Relaxed structures from a DFT study of amorphous WN

They can include metastable forms and reference structures, such as a clean host or a free molecule. Learned potentials proposed many of the starting structures, and made any amorphous part.

A host's cell (56 N and 56 W atoms), relaxed in r2SCAN with forces of up to 0.30 eV/Å left:
112
Lattice="10.777 0.154 -0.0332 0.161 11.4438 -0.1716 -0.0337 -0.1687 10.7485" pbc="T T T"
N 3.741 0.213 0.021
W 5.649 0.572 0.126
W 6.228 4.551 0.232
N 3.094 2.958 0.376
N 0.755 1.129 0.526
N 8.057 1.058 0.453
W 2.282 11.105 0.486
N 5.795 2.523 0.563
W 0.579 5.949 0.571
N 9.82 7.583 0.588
W 4.672 7.099 0.735
W 7.895 10.567 0.958
N 9.401 3.033 1.119
W 8.117 6.777 1.441
N 2.147 9.218 1.385
W 9.774 0.917 1.537
N 1.024 4.202 1.529
N 9.97 10.335 1.472
N 5.873 10.858 1.674
W 7.424 2.422 1.844
W 4.349 3.474 1.826
N 6.176 5.935 1.843
N 7.421 8.654 1.759
W 1.811 2.336 1.999
N 3.662 5.522 1.975
W 0.279 8.427 2.008
N 9.383 5.455 2.213
W 2.81 7.524 2.438
W 5.519 8.973 2.443
N 2.378 0.328 2.457
N 0.943 6.595 2.579
W 10.386 3.781 2.848
N 0.122 1.615 3.14
N 5.464 2.336 3.154
W 2.04 4.855 3.242
W 7.524 5.11 3.195
W 2.32 10.126 3.328
W 6.568 0.422 3.46
W 4.902 6.024 3.508
W 9.344 10.469 3.5
N 8.266 3.263 3.566
N 0.516 9.539 3.768
N 4.417 10.091 3.767
W 8.016 8.053 3.92
W 10.245 6.174 3.984
N 5.951 7.781 4.186
N 7.511 10.043 4.18
W 9.174 1.548 4.303
W 4.049 3.475 4.502
N 5.838 4.61 4.635
N 8.249 6.126 4.667
W 3.968 8.265 4.673
W 1.466 2.012 4.772
W 6.701 2.695 4.89
N 1.2 5.695 4.961
N 2.155 11.351 4.975
W 10.454 8.663 5.269
W 4.06 0.037 5.355
N 5.851 0.962 5.355
N 3.338 1.949 5.511
W 7.608 11.306 5.786
N 10.456 1.8 5.875
W 0.131 4.113 5.9
N 4.523 6.618 5.973
N 2.424 7.939 6.003
W 2.644 5.866 6.244
W 10.194 11.159 6.22
W 6.252 7.799 6.373
W 2.312 9.873 6.386
W 9.017 6.261 6.517
N 9.207 4.232 6.742
W 5.26 4.639 6.659
N 6.721 3.145 6.802
N 6.776 9.731 6.792
W 8.714 2.284 6.949
N 6.849 5.96 6.944
N 10.368 7.643 7.041
W 2.463 2.862 7.206
N 1.505 4.532 7.421
W 8.625 8.983 7.42
W 5.025 10.573 7.357
N 1.051 10.945 7.47
N 7.398 0.994 7.798
W 3.909 7.749 7.752
N 3.486 9.729 7.997
N 4.287 3.16 8.053
W 0.411 9.05 8.123
N 4.134 5.67 8.175
N 1.686 1.706 8.506
W 6.159 2.466 8.51
W 0.738 6.098 8.465
N 7.279 7.883 8.52
N 1.91 7.696 8.557
N 5.044 0.731 8.786
W 6.032 6.269 8.8
N 9.696 1.994 8.944
W 0.312 0.313 9.308
W 8.949 6.971 9.348
W 8.382 0.169 9.373
W 3.417 1.752 9.471
N 7.441 3.533 9.6
N 4.857 7.799 9.641
W 3.801 4.321 9.738
N 10.14 5.128 9.766
N 6.874 10.403 9.858
N 1.026 9.879 9.954
W 9.227 3.433 10.072
N 2.126 5.555 10.073
W 9.893 9.279 10.285
N 7.318 6.188 10.355
W 6.722 8.401 10.426
W 2.03 7.735 10.524

A host's cell (56 N and 56 W atoms), relaxed in r2SCAN with forces of up to 0.29 eV/Å left:
112
Lattice="10.7778 0.0077 0.1026 0.0084 10.8299 -0.0684 0.1016 -0.0677 10.9758" pbc="T T T"
W 1.387 7.262 0.089
N 10.357 9.039 0.132
N 7.728 8.032 0.249
N 3.078 6.116 0.496
N 4.742 1.414 0.604
W 6.652 3.939 0.704
N 5.872 5.743 0.741
N 7.371 0.765 0.812
W 9.554 7.164 0.79
W 1.849 4.581 0.862
W 8.464 9.856 0.873
N 0.082 5.665 1.073
W 5.927 8.129 1.245
W 5.741 10.644 1.454
N 1.983 2.639 1.588
W 3.049 9.096 1.608
W 0.519 1.208 1.706
W 9.11 4.426 1.826
W 4.318 5.325 1.952
N 1.53 7.692 2.138
W 0.034 9.167 2.137
W 3.521 1.608 2.194
W 8.287 1.865 2.204
N 4.233 7.585 2.27
N 10.113 2.784 2.413
N 9.342 0.034 2.622
N 4.349 3.415 2.613
N 8.84 6.339 2.556
N 1.571 4.966 2.952
N 4.173 10.62 2.955
W 10.802 6.356 3.14
N 6.721 7.843 3.145
W 6.448 3.555 3.286
W 7.749 9.608 3.469
W 2.911 6.731 3.632
W 2.08 10.608 3.608
W 0.348 3.593 3.832
W 5.029 8.936 3.776
N 0.652 1.269 3.883
N 9.655 8.584 3.88
N 7.857 2.264 4.068
N 7.026 5.205 4.276
W 8.171 7.013 4.378
W 10.088 10.646 4.53
W 3.921 3.61 4.592
N 1.097 6.839 4.701
W 4.555 0.68 4.862
N 5.471 2.458 5.03
W 8.469 4.013 5.02
N 3.312 5.415 5.097
W 5.314 5.977 5.065
N 4.115 7.664 5.078
N 8.069 0.028 5.246
W 2.056 2.047 5.382
N 2.804 0.005 5.548
W 0.095 8.402 5.521
N 0.448 3.376 5.819
W 7.133 1.828 5.884
W 10.702 5.491 5.868
N 8.761 5.862 6.034
W 6.628 9.613 5.984
N 6.669 7.423 6.063
N 10.44 0.722 6.362
W 3.971 9.306 6.54
N 3.199 3.371 6.618
W 3.118 6.676 6.644
N 1.98 8.465 6.658
N 8.659 2.871 6.822
W 1.311 10.458 6.804
W 8.386 7.746 7.148
W 9.01 10.394 7.086
N 1.457 5.529 7.192
N 10.407 7.377 7.188
W 5.081 4.25 7.282
N 7.23 0.467 7.487
W 10.687 2.278 7.527
W 8.446 4.682 7.635
N 5.366 2.335 7.846
N 5.622 9.099 7.808
W 3.254 1.792 7.863
W 5.389 7.007 7.987
N 6.646 5.269 8.109
W 5.328 0.274 8.217
N 3.204 10.473 8.232
W 2.714 4.435 8.393
N 1.524 2.737 8.584
W 0.126 5.75 8.613
N 3.421 6.657 8.656
N 8.518 9.196 8.711
N 0.649 9.836 8.667
N 9.488 1.042 8.828
N 9.936 3.943 8.84
N 8.889 6.498 8.807
W 2.307 8.565 8.791
W 10.328 8.126 9.218
W 6.698 8.962 9.636
W 7.743 0.65 9.78
W 5.039 2.556 9.883
N 1.401 5.269 9.923
N 7.09 2.62 10.021
W 4.595 5.488 10.047
W 7.181 6.237 9.968
N 5.459 7.455 10.174
W 10.581 0.11 10.311
W 9.059 3.047 10.315
W 1.966 2.242 10.433
N 3.424 3.705 10.395
W 3.645 0.061 10.514
N 2.815 8.827 10.674
N 1.656 0.339 10.912
N 10.695 2.004 10.941
N 8.392 4.889 10.984

A host's cell (56 N and 56 W atoms), relaxed in r2SCAN with forces of up to 0.27 eV/Å left:
112
Lattice="10.7631 -0.1921 -0.2054 -0.1986 11.3074 0.1342 -0.212 0.1463 10.7137" pbc="T T T"
N 4.604 7.966 0.067
W 7.739 11.137 0.062
W 0.324 10.536 0.216
W 2.934 0.002 0.402
W 8.781 8.07 0.436
N 9.768 0.26 0.642
W 6.358 7.038 0.622
N 2.501 6.179 0.714
N 6.89 9.225 0.66
N 7.637 1.69 0.924
W 5.133 4.406 0.91
W 2.992 2.694 0.96
N 8.816 4.177 1.158
W 0.394 1.857 1.32
W 0.718 7.001 1.254
W 5.952 0.741 1.593
N -0.184 8.98 1.566
N 1.503 3.811 1.689
W 3.54 7.706 1.701
N 3.459 9.779 1.783
N 3.94 1.094 1.866
N 6.667 5.423 1.898
W 7.301 3.402 2.08
W 10.501 4.472 2.097
N 1.174 11.267 2.088
N 10.015 6.408 2.494
W 7.021 9.76 2.546
W 8.595 0.742 2.58
W 2.857 5.1 2.595
W 1.608 9.264 2.703
N 10.268 2.411 2.789
W 5.268 6.302 3.175
W 4.509 2.53 3.287
W 7.894 6.485 3.33
W 9.765 8.353 3.328
W 2.446 0.799 3.425
N 8.854 10.144 3.431
N 4.48 8.031 3.556
W 4.433 10.046 3.581
N 7.678 2.207 3.731
W 1.483 3.126 3.741
N 4.578 4.491 3.66
N 0.865 7.969 4.244
W 9.372 3.27 4.444
W 6.411 0.644 4.467
N 4.343 0.765 4.497
W 0.351 5.953 4.464
N 2.75 9.514 4.515
N 6.226 9.894 4.519
W 2.818 7.405 4.649
W 6.509 3.85 4.67
N 6.567 6.037 4.782
N 1.222 0.072 4.877
N 8.996 7.167 4.94
W 7.957 8.975 5.056
W 9.731 10.996 5.051
W 3.252 4.627 5.215
N 10.124 1.664 5.476
W 1.055 9.445 5.628
N 10.147 4.687 5.702
N 1.727 3.448 5.823
N 7.918 3.404 5.978
N 1.994 6.046 5.973
W 4.526 2.174 6.103
N 5.038 4.207 6.103
N 7.752 0.364 6.179
W 1.431 1.551 6.181
N 4.362 7.538 6.226
W 5.674 6.025 6.608
W 9.606 6.413 6.717
N 0.017 8.3 7.018
N 7.801 8.919 7.009
N 3.036 1.023 7.114
W 6.938 1.954 7.094
N 2.324 9.699 7.124
W 0.982 4.863 7.175
W 9.504 0.95 7.272
N 7.647 5.999 7.451
W 3.783 8.665 7.559
W 8.738 3.873 7.685
N 5.051 10.196 7.8
N 10.257 2.756 7.895
W 9.772 9.563 7.876
W 7.07 10.497 8.074
N 5.255 2.52 8.152
N 4.514 5.431 8.349
W 4.521 0.637 8.462
N 10.436 5.19 8.512
N 1.992 3.818 8.569
N 2.477 7.479 8.622
W 7.373 7.784 8.623
W 1.543 10.909 8.562
N 7.968 0.938 8.737
W 0.438 7.355 8.809
N -0.142 0.245 8.98
W 6.392 5.368 9.086
W 0.947 2.178 9.281
W 3.983 3.741 9.356
N 7.804 3.85 9.449
N 8.374 9.461 9.439
N 0.529 9.311 9.457
N 3.23 10.448 9.634
W 3.681 6.571 9.714
N 3.066 1.847 9.864
W 5.184 9.724 9.865
W 6.364 2.574 10.007
W 1.313 4.887 10.182
N 5.66 0.511 10.26
W 9.311 5.073 10.273
N 7.782 6.5 10.282
N 10.06 7.103 10.267
N -0.232 3.304 10.563
